Cubic RbMgRhH6 from first principles

This crystal was modelled from NaMgRhH6 (F-43m; itself a constructed crystal) by replacing Na by Rb.

We optimised the atoms and lattice with plane-wave r2SCAN in our DFT code, keeping the symmetry. We then ran the hybrid HSE06 (VASP) and RPA@r2SCAN (VASP) on the result. For comparison we relaxed it with PBEsol (our DFT code).

Computing times, on virtual CPUs of a shared AMD EPYC server
Method | k-points | One run
r2SCAN (our DFT code) | 7×7×7 | 22 s on 1 CPU
PBEsol (our DFT code) | 7×7×7 | 14 s on 1 CPU
r2SCAN+SOC (our DFT code) | 7×7×7 | 32 s on 1 CPU
mBEEF (VASP) | 7×7×7 | not given
TPSSh (VASP) | 4×4×4 | not given
HSE06 (VASP) | 4×4×4 | not given
RPA@r2SCAN (VASP) | n/a | not given
HSE06+BSE (VASP) | 7×7×7 | not given
One run is the wall time to compute the 9-atom cell from scratch, at fixed geometry with those k-points, plus any analysis of its bands, orbitals and charges, which differs between methods. The time of a method with +BSE in its name includes its semilocal bands and screening, but not the run whose gap it borrows. The RPA's time for a cell covers about twenty starts of its program, on the primitive cell and several k-meshes, which count as one run.

A machine-learned potential finds that this structure, once disturbed, distorts and gains at least 145 meV per atom. The RPA's numerical error is about 5 meV per atom in a crystal with a clear gap and 15 in one without, or at times three times that, so it doesn't resolve smaller differences.

{"space_group": "F-43m (No. 216)", "abc_angstrom": [7.464, 7.464, 7.464], "angles": [90, 90, 90], "sites": [["H", "24g", 0.028, 0.25, 0.25], ["Rb", "4a", 0, 0, 0], ["Mg", "4b", 0, 0, 0.5], ["Rh", "4c", 0.25, 0.25, 0.25]]}

Property | Method and value
Band gap (eV) | r2SCAN gives 3.35, HSE06 gives 4.26, PBEsol gives 2.83
Formation energy (eV/atom) | r2SCAN gives −0.198, PBEsol gives −0.202, RPA@r2SCAN gives −0.130
Volume per atom (Å³) | r2SCAN gives 11.55, PBEsol gives 11.23
Harmonic-mean electron mass (m_e) | r2SCAN gives 0.618, PBEsol gives 0.597
Mean electronic permittivity | r2SCAN gives 4.00, PBEsol gives 4.54
Highest TO phonon at Γ (cm⁻¹) | r2SCAN gives 1920, PBEsol gives 1886

In r2SCAN the gap is indirect; the valence edge is mainly Rh d and H s. mBEEF in the program VASP disagrees on the harmonic-mean electron mass, giving 0.776 m_e. Excitons were added by the Bethe-Salpeter equation (HSE06+BSE, in VASP), on r2SCAN bands moved rigidly to the gap of HSE06. In tests, such excitons' binding energies lay 10 to 90% above those of published calculations. The ions are held still. In a polar crystal their screening weakens the real binding, at times severalfold if it is well under 1 eV. The equation's k-mesh and limited bands can put its refractive index 5% off, or 10% near the absorption edge. HSE06's gap is often 1 to 3 eV too narrow in a wide-gap crystal, and about 1 eV in a thin film, which puts the excitons too low by as much, and an index up to 15% too high. In HSE06+BSE, the lowest direct exciton's binding energy is 1.10 eV, the lowest bright exciton's energy is 3.59 eV and the mean refractive index at 589 nm is 2.24. The binding energy counts from the smallest direct gap, and that exciton is dark or weak.

At 0 K, r2SCAN finds it unstable, with imaginary vibration at the zone centre (down to 223i cm⁻¹).